Relaxed structures from a DFT study of N on O's site in amorphous In-Ga-Zn oxide (In:Ga:Zn = 5:1:3)

They can include metastable forms and reference structures, such as a clean host or a free molecule. Learned potentials proposed many of the starting structures, and made any amorphous part.

A periodic cell (Ga8In40NO95Zn24, charge +1), relaxed in r2SCAN:
168
Lattice="12.8931 0 0 0 12.8931 0 0 0 12.8931" pbc="T T T"
O 3.963 3.954 0.116
In 9.713 8.454 0.091
In 5.735 10.214 0.12
In 0.967 10.619 0.11
In 6.335 6.812 0.303
O 11.476 1.511 0.383
O 1.505 2.666 0.453
Zn 0.232 4.195 0.604
O 4.733 11.957 0.569
O 8.766 12.608 0.613
O 4.197 6.837 0.798
O 1.95 12.348 0.818
Zn 2.906 5.32 1.022
O 0.068 9.099 1.038
O 6.001 1.896 1.098
O 6.957 4.81 1.229
O 8.182 7.249 1.182
Zn 7.943 1.4 1.326
In 3.374 2.259 1.349
O 9.338 2.82 1.346
In 9.152 5.003 1.345
O 1.09 5.747 1.39
O 7.256 10.145 1.513
Zn 0.915 7.573 1.778
O 4.57 9.568 1.816
O 10.547 6.42 2.024
O 9.966 9.394 2.05
In 8.873 11.282 2.224
In 3.687 11.818 2.283
In 11.12 1.917 2.442
O 12.207 3.83 2.412
Ga 4.201 7.841 2.416
Zn 11.834 9.513 2.571
O 2.734 3.782 2.772
O 3.805 0.955 2.889
O 2.445 7.868 2.953
O 10.068 0.008 3.149
O 5.406 6.611 3.135
In 9.06 7.579 3.135
O 7.394 0.896 3.192
O 0.175 1.274 3.191
Zn 5.614 1.574 3.162
In 6.631 4.964 3.289
In 12.021 5.783 3.324
In 6.247 9.828 3.358
O 8.652 5.297 3.49
O 12.577 7.833 3.477
In 0.929 3.226 3.666
O 2.354 11.248 3.796
O 5.28 11.634 3.884
O 5.473 3.397 3.964
O 12.141 10.792 4.052
Zn 3.749 4.384 4.229
Zn 2.727 9.425 4.183
O 8.12 10.856 4.176
Ga 8.696 1.429 4.325
O 10.256 2.437 4.325
O 7.327 8.22 4.342
O 4.577 8.779 4.297
In 0.616 12.484 4.331
O 0.915 5.369 4.54
Zn 2.041 6.894 4.609
O 10.094 8.088 4.927
Ga 5.453 7.239 4.985
In 10.421 11.982 4.994
In 9.417 4.226 5.134
O 11.217 5.232 5.232
Zn 6.873 12.2 5.162
O 3.754 6.152 5.275
In 12.181 8.71 5.329
In 3.792 12.177 5.306
O 6.519 5.601 5.44
O 7.856 2.843 5.459
O 1.47 8.681 5.556
O 8.605 0.202 5.731
O 2.071 0.335 5.681
O 0.759 3.015 5.793
In 8.507 9.381 5.783
O 12.083 0.04 5.986
O 5.349 0.452 6.027
O 3.707 3.563 6.089
In 5.938 3.589 6.105
Zn 2.427 2.105 6.403
Zn 10.18 6.784 6.43
N 10.183 10.603 6.549
In 0.141 5.244 6.553
O 3.884 10.499 6.623
In 12.072 2.06 6.698
O 5.698 7.948 6.745
O 11.584 10.077 6.786
O 6.93 10.743 6.77
Ga 3.559 5.267 6.93
O 9.03 5.265 6.977
O 12.055 7.178 6.976
Zn 8.279 1.633 7.064
In 7.166 6.435 7.304
In 2.163 9.548 7.258
Ga 5.45 9.697 7.253
O 8.647 8 7.429
O 10.144 2.255 7.453
O 1.966 5.77 7.609
Zn 12.448 11.748 7.565
Ga 4.996 1.032 7.739
O 6.322 2.357 7.747
O 5.243 5.108 7.724
O 3.235 1.42 8.087
O 12.164 4.057 8.051
O 1.286 11.207 8.323
Zn 7.374 11.944 8.301
Zn 9.926 10.685 8.434
O 12.836 1.299 8.53
In 10.015 4.127 8.56
O 8.404 0.688 8.816
Zn 11.601 7.564 8.824
O 2.251 8.457 8.952
O 5.816 0.06 9.052
In 1.786 0.32 9.097
O 5.219 9.757 9.102
O 11.303 11.853 9.179
In 10.534 0.896 9.277
O 8.018 4.036 9.437
O 6.937 6.886 9.355
O 10.612 9.074 9.45
In 8.564 8.517 9.517
O 8.267 10.666 9.539
O 10.246 5.939 9.711
In 2.008 6.344 9.741
In 7.057 2.141 9.781
In 5.399 5.082 9.794
In 0.108 3.219 9.91
O 2.018 4.197 10.047
Zn 5.348 8.06 9.975
Zn 5.086 11.47 10.004
O 12.796 6.718 10.078
O 10.812 2.794 10.177
O 4.069 6.604 10.154
In 2.112 10.063 10.19
O 3.125 11.938 10.26
O 5.194 3.132 10.524
In 8.339 5.699 10.745
Zn 11.422 10.532 10.732
O 1.336 1.543 10.805
O 0.235 9.644 11.094
O 9.822 0.448 11.215
In 3.082 2.907 11.245
Ga 11.289 5.69 11.287
O 8.487 7.737 11.424
In 8.454 11.756 11.423
O 6.447 5.4 11.632
Ga 0.132 7.853 11.612
O 6.378 11.781 11.553
O 12.427 4.322 11.71
O 7.641 2.227 11.812
O 1.84 7.242 11.789
O 5.522 8.443 11.953
In 9.845 2.538 12.086
O 9.986 10.438 12.111
O 9.684 4.794 12.177
Zn 3.511 8.033 12.248
O 2.871 9.978 12.163
Zn 3.251 12.306 12.175
O 3.88 1.281 12.288
O 11.389 7.301 12.262
O 12.48 12.018 12.27
Zn 5.738 0.517 12.627
In 6.078 3.535 12.638
In 0.568 0.938 12.756
Zn 10.707 12.557 12.835

A periodic cell (Ga8In40NO95Zn24, charge +1), relaxed in HSE06:
168
Lattice="12.8931 0 0 0 12.8931 0 0 0 12.8931" pbc="T T T"
O 3.964 3.947 0.112
In 9.715 8.45 0.074
In 5.761 10.218 0.142
In 0.937 10.625 0.119
In 6.358 6.831 0.254
O 11.476 1.518 0.387
O 1.475 2.657 0.452
Zn 0.232 4.198 0.627
O 4.704 11.925 0.557
O 8.783 12.584 0.624
Zn 2.916 5.41 0.828
O 4.243 6.877 0.777
O 1.921 12.349 0.814
O 6.06 1.897 1.055
O 0.094 9.106 1.074
O 6.951 4.835 1.22
O 8.181 7.269 1.16
Zn 7.977 1.388 1.326
O 9.35 2.833 1.321
In 9.136 5.002 1.344
O 1.137 5.756 1.325
In 3.312 2.297 1.359
O 7.254 10.162 1.537
Zn 0.904 7.554 1.816
O 4.591 9.549 1.816
O 10.526 6.399 2.049
O 9.966 9.392 2.036
In 8.875 11.276 2.242
In 3.69 11.839 2.284
In 11.116 1.929 2.439
O 12.205 3.851 2.44
Ga 4.207 7.836 2.424
Zn 11.832 9.512 2.583
O 3.84 0.967 2.822
O 2.688 3.707 2.851
O 2.454 7.858 2.965
Zn 5.629 1.616 3.11
In 9.054 7.592 3.118
O 10.067 -0.001 3.157
O 7.395 0.908 3.185
O 0.138 1.28 3.223
O 5.367 6.592 3.164
In 6.62 4.987 3.279
In 11.967 5.776 3.379
In 6.241 9.826 3.367
O 8.63 5.293 3.487
O 12.564 7.813 3.494
In 0.889 3.222 3.707
O 2.361 11.25 3.778
O 5.262 11.624 3.88
O 5.493 3.415 3.965
O 12.154 10.809 4.05
Zn 3.751 4.362 4.237
Zn 2.723 9.424 4.178
O 8.103 10.855 4.177
Ga 8.686 1.428 4.322
O 10.207 2.467 4.274
O 7.346 8.228 4.316
O 4.581 8.774 4.299
In 0.622 12.486 4.323
O 0.873 5.379 4.572
Zn 2.03 6.884 4.615
O 10.1 8.081 4.913
Ga 5.417 7.223 5
In 10.444 12.001 4.998
In 9.387 4.229 5.131
Zn 6.876 12.191 5.172
O 11.192 5.206 5.263
O 3.736 6.14 5.294
In 12.183 8.696 5.339
In 3.799 12.154 5.312
O 6.515 5.604 5.449
O 7.853 2.84 5.483
O 2.096 0.339 5.63
O 1.465 8.696 5.57
O 8.619 0.206 5.721
O 0.756 3.01 5.823
In 8.521 9.383 5.763
O 12.1 0.045 5.994
O 5.348 0.408 6.052
O 3.73 3.552 6.105
In 5.949 3.598 6.113
Zn 2.444 2.093 6.396
Zn 10.173 6.78 6.42
N 10.195 10.599 6.518
In 0.137 5.239 6.58
O 3.88 10.479 6.616
In 12.106 2.045 6.75
O 5.701 7.946 6.738
O 11.568 10.083 6.754
O 6.938 10.731 6.768
Ga 3.563 5.25 6.942
O 9.027 5.263 6.98
O 12.05 7.168 6.977
Zn 8.305 1.631 7.059
Ga 5.458 9.695 7.246
In 7.172 6.448 7.295
In 2.169 9.549 7.266
O 8.64 8.012 7.416
O 10.175 2.249 7.466
O 1.971 5.743 7.629
Zn 12.441 11.741 7.571
Ga 5.001 1.021 7.748
O 5.249 5.106 7.728
O 6.303 2.358 7.754
O 3.233 1.387 8.081
O 12.18 4.052 8.079
O 1.286 11.208 8.322
Zn 7.362 11.938 8.314
Zn 9.925 10.674 8.409
O 12.853 1.286 8.559
In 10.034 4.123 8.556
O 8.398 0.704 8.809
Zn 11.606 7.537 8.839
O 2.251 8.478 8.961
O 5.813 0.048 9.061
In 1.793 0.319 9.111
O 5.234 9.758 9.089
O 11.279 11.857 9.169
In 10.515 0.891 9.293
O 6.953 6.89 9.34
O 8.044 4.046 9.415
O 10.607 9.062 9.423
In 8.566 8.522 9.505
O 8.276 10.663 9.535
O 10.271 5.92 9.717
In 2.025 6.341 9.745
In 7.076 2.169 9.765
In 5.409 5.082 9.786
In 0.112 3.222 9.942
Zn 5.349 8.058 9.962
Zn 5.08 11.46 10.012
O 2.016 4.196 10.089
O 4.081 6.592 10.118
O 12.825 6.721 10.086
O 10.819 2.778 10.183
In 2.072 10.074 10.192
O 3.109 11.928 10.264
O 5.203 3.144 10.526
In 8.351 5.694 10.723
Zn 11.4 10.506 10.716
O 1.345 1.542 10.812
O 0.218 9.634 11.106
O 9.796 0.443 11.217
In 3.1 2.894 11.24
Ga 11.281 5.688 11.309
O 8.509 7.723 11.397
In 8.454 11.743 11.428
O 6.462 5.402 11.614
Ga 0.156 7.838 11.617
O 6.388 11.772 11.572
O 12.411 4.319 11.722
O 7.673 2.292 11.77
O 1.876 7.25 11.783
O 5.539 8.475 11.94
In 9.846 2.556 12.078
O 9.963 10.411 12.088
O 9.676 4.814 12.18
O 2.822 9.998 12.157
Zn 3.223 12.308 12.182
O 3.862 1.287 12.307
O 11.404 7.303 12.268
Zn 3.517 8.11 12.273
O 12.468 12.022 12.273
Zn 5.701 0.504 12.646
In 6.096 3.541 12.63
In 0.557 0.935 12.748
Zn 10.701 12.577 12.832

A periodic cell (Ga8In40NO95Zn24, net moment 1 μB), relaxed in r2SCAN:
168
Lattice="12.8931 0 0 0 12.8931 0 0 0 12.8931" pbc="T T T"
In 1.028 10.594 0.032
O 3.947 4.012 0.11
In 9.731 8.475 0.059
In 5.64 10.236 0.118
In 6.332 6.817 0.338
O 11.461 1.463 0.397
O 1.481 2.659 0.515
Zn 0.219 4.188 0.624
O 8.776 12.603 0.61
O 4.729 12.01 0.671
O 4.197 6.835 0.787
O 1.939 12.332 0.832
Zn 2.855 5.366 1.025
O 0.067 9.165 1.046
O 5.997 1.946 1.101
O 8.209 7.258 1.141
O 6.96 4.819 1.24
Zn 7.945 1.416 1.297
O 9.345 2.829 1.319
In 9.148 5.018 1.332
In 3.388 2.316 1.353
O 1.026 5.767 1.416
O 7.206 10.143 1.472
Zn 0.881 7.619 1.777
O 4.523 9.57 1.82
O 10.542 6.432 2.012
O 9.925 9.426 2.033
In 8.785 11.3 2.241
In 11.101 1.904 2.445
O 12.183 3.813 2.415
Ga 4.171 7.837 2.406
In 3.615 11.862 2.35
Zn 11.798 9.542 2.55
O 2.719 3.826 2.761
O 3.768 1.013 2.902
O 2.426 7.851 2.934
O 5.373 6.586 3.123
In 9.084 7.619 3.131
O 7.374 0.899 3.152
O 0.16 1.252 3.188
Zn 5.596 1.57 3.164
O 10.006 12.884 3.206
In 6.636 4.97 3.298
In 12.034 5.793 3.293
In 6.172 9.846 3.317
O 8.654 5.321 3.487
O 12.501 7.862 3.456
In 0.923 3.211 3.648
O 2.279 11.22 3.834
O 5.158 11.627 3.927
O 5.472 3.401 3.958
O 12.069 10.785 4.073
O 7.928 10.864 4.142
Zn 3.752 4.374 4.221
Ga 8.686 1.381 4.305
O 10.226 2.429 4.307
O 7.291 8.185 4.287
O 4.569 8.756 4.285
Zn 2.72 9.394 4.273
In 0.565 12.469 4.358
O 0.899 5.34 4.511
Zn 2.056 6.843 4.583
Ga 5.438 7.227 4.979
O 10.063 8.212 4.966
In 10.391 11.928 5.038
In 9.406 4.216 5.121
O 11.197 5.244 5.198
Zn 6.772 12.194 5.199
O 3.768 6.12 5.274
In 12.2 8.78 5.328
O 7.84 2.839 5.43
In 3.703 12.095 5.412
O 6.519 5.605 5.453
O 1.494 8.495 5.508
O 8.529 0.186 5.731
O 1.998 0.299 5.758
O 0.766 3.007 5.776
In 8.232 9.365 5.805
O 12.014 0.08 5.962
O 5.259 0.437 6.044
O 3.7 3.539 6.078
In 5.931 3.594 6.1
Zn 2.417 2.083 6.422
Zn 10.146 6.812 6.373
In 0.123 5.252 6.518
N 9.768 10.614 6.512
O 3.627 10.356 6.608
In 12.068 2.091 6.694
O 5.724 7.978 6.729
O 6.699 10.746 6.803
Ga 3.537 5.24 6.924
O 12.598 10.1 6.919
Zn 8.265 1.635 7.045
O 9.033 5.267 6.969
O 12.012 7.16 6.956
In 7.157 6.429 7.324
In 1.733 9.55 7.271
Ga 5.22 9.673 7.288
O 10.134 2.252 7.425
O 8.63 7.992 7.446
O 1.944 5.734 7.603
Zn 12.723 12.056 7.616
O 6.346 2.37 7.734
O 5.21 5.104 7.737
Ga 5.019 1.045 7.757
O 12.171 4.039 8.033
Zn 10.866 10.23 7.973
O 3.276 1.492 8.121
Zn 7.452 11.885 8.28
O 0.008 1.227 8.464
O 1.458 11.353 8.534
In 10.007 4.092 8.552
O 8.415 0.681 8.79
Zn 11.598 7.34 8.831
O 2.163 8.445 8.937
O 5.873 0.098 9.063
O 4.987 9.764 9.149
O 11.351 11.797 9.099
In 1.924 0.383 9.227
In 10.512 0.804 9.247
O 6.895 6.852 9.359
O 10.779 8.992 9.416
O 8.039 4.035 9.45
In 8.684 8.685 9.461
O 8.091 10.653 9.631
O 10.296 5.888 9.705
In 2.029 6.37 9.721
In 7.069 2.131 9.779
In 5.405 5.136 9.81
In 0.102 3.23 9.913
Zn 5.433 8.096 10.004
Zn 5.194 11.497 10.03
O 10.834 2.725 10.14
O 2.011 4.219 10.05
O 12.821 6.629 10.111
In 2.328 10.086 10.143
O 4.073 6.661 10.219
O 3.274 12.012 10.379
O 5.208 3.174 10.529
In 8.354 5.757 10.708
Zn 11.516 10.595 10.704
O 1.327 1.607 10.842
O 0.335 9.651 11.051
O 9.825 0.419 11.202
In 3.099 2.966 11.254
Ga 11.299 5.676 11.327
O 8.583 7.787 11.318
In 8.447 11.725 11.419
O 6.482 5.428 11.647
Ga 0.157 7.868 11.558
O 6.363 11.832 11.624
O 12.382 4.258 11.742
O 7.654 2.233 11.812
O 1.83 7.194 11.826
O 5.577 8.442 11.967
In 9.866 2.528 12.062
O 10.047 10.443 12.065
O 9.677 4.81 12.16
Zn 3.541 7.956 12.172
O 2.969 9.931 12.153
O 12.516 12.017 12.222
O 3.887 1.347 12.316
O 11.419 7.316 12.251
Zn 3.284 12.367 12.252
In 6.087 3.562 12.625
Zn 5.74 0.539 12.669
In 0.564 0.934 12.788
Zn 10.718 12.507 12.809

A periodic cell (Ga8In40NO95Zn24, net moment 1 μB), relaxed in HSE06:
168
Lattice="12.8931 0 0 0 12.8931 0 0 0 12.8931" pbc="T T T"
O 3.882 4.051 0.032
In 9.739 8.466 0.048
In 5.686 10.251 0.144
In 0.994 10.587 0.059
In 6.369 6.849 0.274
O 11.449 1.442 0.405
O 1.393 2.624 0.548
Zn 2.736 5.622 0.458
O 8.777 12.578 0.62
Zn 0.196 4.173 0.688
O 4.262 6.888 0.72
O 4.694 11.978 0.657
O 1.904 12.324 0.818
O 6.051 1.971 1.048
O 8.218 7.275 1.119
O 0.093 9.159 1.099
O 6.949 4.849 1.223
Zn 7.969 1.41 1.29
In 3.289 2.429 1.348
O 9.356 2.838 1.292
In 9.129 5.011 1.34
O 1.043 5.774 1.335
O 7.216 10.151 1.499
O 4.564 9.524 1.805
Zn 0.855 7.581 1.854
O 10.518 6.407 2.049
O 9.927 9.418 2.029
In 8.786 11.291 2.26
In 3.6 11.928 2.347
In 11.086 1.9 2.442
Ga 4.174 7.805 2.376
O 12.155 3.822 2.47
Zn 11.792 9.531 2.577
O 3.798 1.056 2.794
O 2.638 3.701 2.896
O 2.445 7.839 2.938
O 7.365 0.921 3.139
Zn 5.601 1.636 3.089
O 5.352 6.594 3.142
In 9.077 7.629 3.123
O 0.095 1.241 3.244
O 10.001 12.861 3.206
In 6.617 5.004 3.28
In 6.152 9.845 3.323
In 11.969 5.777 3.368
O 8.626 5.308 3.487
O 12.486 7.834 3.488
In 0.857 3.184 3.715
O 2.278 11.232 3.809
O 5.127 11.63 3.907
O 5.49 3.431 3.956
O 12.076 10.78 4.097
O 7.898 10.867 4.14
Zn 3.744 4.351 4.225
Zn 2.721 9.396 4.231
Ga 8.655 1.388 4.303
O 10.162 2.45 4.254
O 7.314 8.196 4.269
O 4.575 8.771 4.301
In 0.565 12.46 4.367
O 0.85 5.354 4.553
Zn 2.043 6.834 4.587
Ga 5.402 7.224 4.988
O 10.078 8.192 4.962
In 10.406 11.957 5.04
In 9.371 4.218 5.125
O 11.17 5.204 5.248
Zn 6.768 12.187 5.207
O 3.753 6.106 5.277
In 12.21 8.772 5.348
In 3.708 12.074 5.411
O 7.832 2.838 5.461
O 6.512 5.615 5.457
O 1.503 8.513 5.502
O 8.538 0.192 5.72
O 2.026 0.307 5.714
O 0.762 3.005 5.83
In 8.248 9.368 5.782
O 12.026 0.077 5.973
O 5.254 0.393 6.073
O 3.731 3.527 6.098
In 5.942 3.606 6.105
Zn 2.444 2.074 6.42
Zn 10.15 6.807 6.384
N 9.79 10.605 6.473
In 0.122 5.241 6.555
O 3.633 10.365 6.624
O 5.716 7.974 6.725
In 12.102 2.066 6.756
O 6.725 10.733 6.796
Ga 3.551 5.226 6.921
O 12.618 10.076 6.934
Zn 8.293 1.633 7.045
O 9.029 5.269 6.981
O 12.016 7.14 6.979
In 7.165 6.448 7.305
In 1.756 9.544 7.268
Ga 5.238 9.679 7.274
O 10.167 2.252 7.439
O 8.62 8.013 7.443
O 1.963 5.722 7.607
Zn 12.703 12.037 7.64
O 6.336 2.37 7.739
O 5.218 5.106 7.736
Ga 5.029 1.035 7.769
Zn 10.87 10.21 7.962
O 3.282 1.47 8.133
O 12.2 4.028 8.082
Zn 7.446 11.877 8.303
O 0.006 1.165 8.482
O 1.455 11.351 8.541
In 10.038 4.087 8.552
O 8.424 0.692 8.785
Zn 11.639 7.327 8.873
O 2.177 8.471 8.953
O 5.882 0.093 9.075
O 5.04 9.777 9.127
O 11.321 11.777 9.107
In 1.918 0.383 9.226
In 10.508 0.788 9.272
O 6.913 6.836 9.341
O 8.085 4.032 9.435
O 10.777 8.974 9.406
In 8.691 8.69 9.456
O 8.109 10.649 9.646
O 10.343 5.864 9.726
In 2.069 6.374 9.689
In 7.097 2.148 9.761
In 5.425 5.148 9.793
In 0.108 3.266 9.975
Zn 5.448 8.104 9.969
Zn 5.179 11.499 10.043
O 2.019 4.23 10.079
O 0.006 6.642 10.134
In 2.256 10.118 10.149
O 10.855 2.701 10.16
O 4.094 6.663 10.182
O 3.253 12.015 10.384
O 5.23 3.19 10.512
In 8.372 5.744 10.681
Zn 11.502 10.54 10.702
O 1.331 1.618 10.835
O 0.329 9.59 11.099
O 9.799 0.408 11.208
In 3.145 2.938 11.19
O 8.618 7.761 11.293
Ga 11.273 5.666 11.379
In 8.441 11.714 11.433
O 6.5 5.432 11.622
Ga 0.223 7.802 11.614
O 6.366 11.837 11.643
O 7.678 2.29 11.771
O 12.376 4.272 11.773
O 1.924 7.117 11.89
O 5.628 8.501 11.927
In 9.855 2.527 12.056
O 2.911 9.95 12.136
O 10.028 10.418 12.062
O 9.664 4.823 12.172
Zn 3.598 8.086 12.164
O 12.508 12 12.205
O 3.861 1.369 12.339
O 11.448 7.306 12.271
Zn 3.256 12.383 12.257
In 6.086 3.583 12.607
Zn 5.692 0.538 12.693
In 0.541 0.917 12.765
Zn 10.709 12.501 12.803

A periodic cell (Ga8In40NO95Zn24, charge -1), relaxed in r2SCAN:
168
Lattice="12.8931 0 0 0 12.8931 0 0 0 12.8931" pbc="T T T"
O 3.853 4.071 0.041
In 9.781 8.438 0.077
In 5.64 10.236 0.144
O 11.485 1.406 0.429
In 6.373 6.829 0.36
Zn 2.7 5.602 0.518
O 1.412 2.583 0.632
O 8.871 12.57 0.643
Zn 0.212 4.123 0.703
O 4.247 6.89 0.742
O 4.746 12.023 0.675
O 1.967 12.273 0.848
O 6 1.957 1.067
O 0.137 9.19 1.082
Zn 7.956 1.401 1.238
O 6.966 4.802 1.248
O 8.243 7.248 1.156
O 9.375 2.8 1.33
In 3.355 2.391 1.363
In 9.153 4.974 1.367
O 0.997 5.75 1.42
O 7.2 10.146 1.53
Zn 0.873 7.601 1.824
O 4.518 9.597 1.859
O 10.547 6.392 2.03
O 9.949 9.404 2.038
In 8.801 11.288 2.286
Ga 4.184 7.833 2.389
In 3.621 11.857 2.371
In 11.083 1.833 2.48
O 12.156 3.761 2.471
Zn 11.822 9.55 2.552
O 3.791 1.005 2.856
O 2.659 3.699 2.875
O 2.448 7.832 2.941
O 7.396 0.914 3.085
Zn 5.609 1.55 3.096
O 5.44 6.622 3.088
In 9.088 7.592 3.148
O 0.104 1.18 3.254
In 6.619 4.943 3.306
In 12.036 5.749 3.313
O 10 12.839 3.309
O 12.491 7.829 3.446
In 6.185 9.853 3.375
O 8.641 5.298 3.502
In 0.886 3.12 3.701
O 2.277 11.194 3.869
O 5.468 3.365 3.959
O 5.157 11.64 3.997
O 12.015 10.729 4.136
Zn 3.739 4.314 4.233
O 7.969 10.846 4.184
Ga 8.654 1.352 4.307
O 10.201 2.399 4.332
O 7.313 8.169 4.342
O 4.592 8.739 4.303
Zn 2.74 9.364 4.306
In 0.519 12.398 4.406
O 0.885 5.31 4.538
Zn 2.071 6.788 4.559
Ga 5.47 7.21 4.972
O 10.077 8.155 4.98
In 9.392 4.187 5.139
O 11.183 5.215 5.222
O 3.793 6.078 5.239
In 10.294 11.864 5.175
In 12.199 8.724 5.321
Zn 6.705 12.121 5.331
O 7.819 2.832 5.437
O 6.514 5.567 5.456
O 1.49 8.43 5.503
In 3.658 12.059 5.477
O 8.403 0.208 5.741
O 1.972 0.31 5.754
O 0.744 2.985 5.836
In 8.334 9.347 5.829
O 11.985 0.024 6.012
O 3.71 3.513 6.11
In 5.924 3.544 6.118
O 5.192 0.293 6.282
Zn 10.157 6.763 6.405
Zn 2.42 2.067 6.47
In 0.127 5.211 6.536
O 3.603 10.258 6.582
In 12.042 2.041 6.714
O 5.658 7.885 6.772
O 6.69 10.636 6.779
N 9.593 10.748 6.772
Ga 3.568 5.235 6.907
O 12.597 10.019 6.919
O 9.026 5.228 7.001
O 12.02 7.112 6.991
Zn 8.218 1.617 7.091
In 7.157 6.404 7.322
In 1.719 9.473 7.277
Ga 5.214 9.62 7.26
O 10.109 2.227 7.441
O 8.648 7.94 7.476
O 1.974 5.735 7.581
Zn 12.703 11.965 7.628
O 6.346 2.321 7.759
O 5.221 5.085 7.757
Ga 4.978 1.018 7.949
Zn 10.896 10.102 7.949
Zn 8.282 11.633 7.92
O 12.169 4.021 8.067
O 3.213 1.525 8.203
O 1.503 11.329 8.43
O 12.814 1.191 8.516
In 10.005 4.052 8.579
O 8.451 0.55 8.792
Zn 11.621 7.276 8.875
O 2.24 8.425 8.955
O 11.376 11.719 9.135
In 1.828 0.368 9.249
O 4.989 9.798 9.151
In 10.567 0.762 9.266
O 6.923 6.832 9.371
O 5.709 0.344 9.475
O 8.046 3.981 9.492
In 8.705 8.654 9.483
O 10.799 8.93 9.453
O 7.935 10.613 9.65
O 10.341 5.84 9.749
In 2.082 6.352 9.68
In 7.075 2.041 9.826
In 5.437 5.152 9.825
Zn 5.941 11.373 9.813
In 0.097 3.257 9.954
O 2.03 4.229 10.036
Zn 5.507 8.123 9.998
O 0.012 6.611 10.122
In 2.53 10.122 10.071
O 10.838 2.708 10.17
O 4.112 6.7 10.25
O 5.23 3.208 10.547
O 3.033 12.077 10.465
In 8.378 5.714 10.728
Zn 11.62 10.519 10.707
O 1.293 1.662 10.866
O 0.449 9.558 11.055
O 9.881 0.388 11.22
In 3.141 2.929 11.171
O 8.645 7.738 11.331
Ga 11.299 5.644 11.399
In 8.531 11.696 11.457
Ga 0.254 7.79 11.592
O 6.502 5.435 11.667
O 6.479 11.794 11.704
O 12.405 4.249 11.795
O 7.688 2.212 11.853
O 1.912 7.025 11.937
O 5.712 8.465 11.948
O 10.098 10.384 12.04
In 9.899 2.488 12.088
Zn 3.641 7.953 12.071
O 3.086 9.849 12.109
O 9.691 4.791 12.197
O 12.569 11.954 12.2
O 3.893 1.393 12.348
O 11.489 7.29 12.279
Zn 3.329 12.414 12.261
Zn 5.747 0.536 12.625
In 6.06 3.574 12.624
In 0.592 0.877 12.792
Zn 10.789 12.454 12.823
In 1.138 10.54 12.872
